Relaxed point defects in ScGa3N4 (Pmn21)

Each is one defect in a periodic cell, named by the atoms that it adds and removes. Nearby atoms may have rearranged, and its site needn't be the most stable one. Unless it was free, the lattice is the bulk crystal's, which may come from another functional.

N in place of one Ga atom (Ga23N33Sc8, charge -6), loosely relaxed in r2SCAN:
64
Lattice="6.5427 5.6684 -5.2141 6.5427 -5.6684 -5.2141 -6.5427 5.6684 -5.2141" pbc="T T T"
N 6.517 4.683 -13.454
Ga 4.841 3.717 -13.068
Ga 8.159 3.73 -12.944
Sc 3.098 6.33 -12.78
N 9.784 0.953 -11.096
N 6.596 1.194 -11.084
N 4.692 3.707 -11.113
N 1.737 9.376 -11.1
N 8.296 3.751 -11.012
N 3.497 0.724 -10.808
N 3.278 6.607 -10.588
Sc 6.47 4.628 -10.453
Ga 4.937 1.895 -10.371
Ga 8.252 1.892 -10.399
Ga 3.042 4.532 -10.421
Sc 0.209 4.597 -10.43
Ga 1.58 7.567 -10.382
Sc 0.038 10.399 -10.384
N 1.658 3.378 -9.911
N 9.942 -1.069 -8.723
N 6.347 -0.9 -8.677
N -1.655 1.83 -8.454
N 8.162 1.888 -8.456
N 3.233 -1.189 -8.448
N 5.089 1.936 -8.436
N 6.622 4.729 -8.37
N -1.671 7.552 -8.44
N 1.462 7.62 -8.445
N 3.421 4.612 -8.267
Ga 8.138 -1.827 -8.223
Sc 3.251 0.915 -8.166
N -0.098 4.783 -8.101
Ga 1.653 3.644 -8.009
Sc 3.284 6.595 -8.038
Ga 4.936 -1.907 -7.799
Ga -1.685 3.667 -7.832
Ga 5.018 3.727 -7.765
Ga 8.209 3.712 -7.834
Ga -0.075 6.689 -7.802
Ga 6.645 0.829 -7.738
Ga -0.113 0.919 -7.727
N 1.539 1.743 -7.681
Sc -3.346 6.598 -7.638
N 8.227 -0.663 -6.75
N 6.352 -4.807 -5.894
N -1.724 3.579 -5.898
N 4.891 -1.969 -5.845
N 3.37 0.84 -5.834
N 6.499 1.086 -5.782
N 4.916 3.683 -5.845
N 1.724 3.77 -5.834
N -0.111 0.912 -5.731
Sc -0.035 4.767 -5.57
Ga 1.674 1.827 -5.543
Ga 3.338 4.714 -5.413
Ga 4.891 -3.832 -5.22
Ga 3.351 -0.971 -5.207
Ga 4.866 1.86 -5.198
Ga -3.211 4.548 -5.185
Ga -1.611 1.871 -5.093
N 1.594 1.923 -3.326
N 3.275 -1.043 -3.24
N -1.491 1.948 -3.181
Ga 0.054 0.988 -2.548

N in place of one Ga atom (Ga23N33Sc8, charge -5, atomic moments summing to 0.8 μB), loosely relaxed in r2SCAN:
64
Lattice="6.5427 5.6684 -5.2141 6.5427 -5.6684 -5.2141 -6.5427 5.6684 -5.2141" pbc="T T T"
N 6.517 4.693 -13.455
Ga 4.845 3.716 -13.067
Ga 8.158 3.726 -12.952
Sc 3.107 6.332 -12.754
N 1.76 4.875 -11.795
N 9.781 0.941 -11.101
N 6.602 1.161 -11.085
N 4.74 3.697 -11.109
N 1.732 9.368 -11.104
N 8.293 3.733 -11.014
N 3.501 0.723 -10.806
N 3.303 6.621 -10.594
Sc 6.496 4.657 -10.471
Ga 4.95 1.888 -10.39
Ga 8.251 1.878 -10.394
Ga 3.115 4.499 -10.369
Sc 0.165 4.61 -10.402
Ga 1.581 7.557 -10.393
Sc 0.035 10.399 -10.387
N 1.656 3.281 -9.981
N 9.91 -1.068 -8.69
N 6.402 -0.888 -8.604
N 5.06 1.957 -8.453
N -1.669 7.548 -8.452
N 1.461 7.612 -8.456
N 3.24 -1.195 -8.449
N -1.686 1.827 -8.445
N 8.154 1.86 -8.436
N 6.611 4.727 -8.379
N 3.393 4.613 -8.328
Sc 3.238 0.914 -8.186
N -0.086 4.776 -8.16
Ga 8.147 -1.846 -8.121
Ga 1.64 3.703 -7.969
Sc 3.29 6.619 -8.043
N 1.524 1.803 -7.874
Ga 4.942 -1.903 -7.791
Ga -0.108 0.94 -7.761
Ga 6.568 0.897 -7.769
Ga -1.687 3.671 -7.83
Ga 5 3.748 -7.767
Ga 8.203 3.708 -7.835
Ga -0.072 6.682 -7.804
Sc -3.343 6.591 -7.631
N 6.336 -4.809 -5.894
N 3.327 0.851 -5.859
N -1.706 3.607 -5.896
N 1.726 3.764 -5.866
N 4.884 -1.959 -5.838
N -0.064 0.955 -5.771
N 6.49 1.066 -5.812
N 4.896 3.686 -5.849
Ga 1.677 1.853 -5.459
Sc -0.024 4.762 -5.503
Ga 3.326 4.714 -5.378
Ga 4.879 -3.832 -5.218
Ga 3.333 -0.967 -5.211
Ga 4.851 1.857 -5.215
Ga -3.218 4.545 -5.188
Ga -1.589 1.887 -5.106
N 1.593 1.926 -3.319
N 3.269 -1.045 -3.243
N -1.477 1.959 -3.193
Ga 0.051 0.984 -2.543

Sc in place of one N atom (Ga24N31Sc9, charge -2), loosely relaxed in r2SCAN:
64
Lattice="6.5427 5.6684 -5.2141 6.5427 -5.6684 -5.2141 -6.5427 5.6684 -5.2141" pbc="T T T"
N 6.439 4.617 -13.495
Ga 4.828 3.708 -12.983
Ga 8.134 3.758 -13.023
Sc 3.33 6.634 -13.031
N 6.666 1.183 -11.096
N 8.247 3.783 -11.072
N 4.719 3.706 -11.037
N 1.498 4.004 -11.043
N 1.752 9.433 -11.042
N 9.673 0.91 -10.903
N 3.254 6.559 -10.935
Ga 2.401 1.228 -10.699
Ga 5.02 1.918 -10.372
Ga 8.188 1.983 -10.363
Ga 3.165 4.655 -10.359
Sc 6.488 4.664 -10.389
Ga 1.646 7.61 -10.421
Sc 0.036 10.531 -10.394
Sc 0.593 2.471 -9.713
N -1.424 1.909 -8.516
N -1.577 7.592 -8.498
N 1.548 7.602 -8.489
N 3.246 -1.058 -8.442
N 9.771 -1.029 -8.396
N 6.473 -0.826 -8.355
N 4.946 1.994 -8.438
N 8.122 1.962 -8.424
N 0.011 4.731 -8.376
N 3.337 4.723 -8.418
N 6.572 4.786 -8.275
Sc 3.069 1.039 -7.962
Ga 4.894 -1.877 -7.797
Ga 8.097 -1.859 -7.762
Ga 6.513 1.07 -7.825
Ga -1.617 3.733 -7.808
Ga 4.915 3.824 -7.756
Ga 8.189 3.793 -7.763
Ga -0.013 6.683 -7.809
Sc 3.261 6.654 -7.805
Ga 0.178 0.836 -7.731
Ga 1.76 3.7 -7.706
N 6.207 -4.58 -5.867
N 6.499 1.293 -5.907
N -1.644 3.504 -5.893
N -2.44 6.095 -5.943
N 4.804 -1.907 -5.841
N -0.005 0.939 -5.778
N 1.626 3.83 -5.764
N 4.796 3.848 -5.812
N 3.221 0.984 -5.744
Sc 6.388 -0.632 -5.279
Sc -0.154 4.853 -5.281
Ga 4.648 -3.757 -5.239
Ga 3.238 -0.924 -5.233
Ga -1.621 1.778 -5.156
Ga 1.563 1.962 -5.188
Ga 4.834 2.024 -5.213
Ga -3.132 4.456 -5.161
Ga 3.208 4.704 -5.123
N 3.283 -1.142 -3.296
N 1.511 2.021 -3.269
N -1.571 1.963 -3.231
Sc 3.27 0.859 -2.704
Ga 0.026 1.054 -2.523
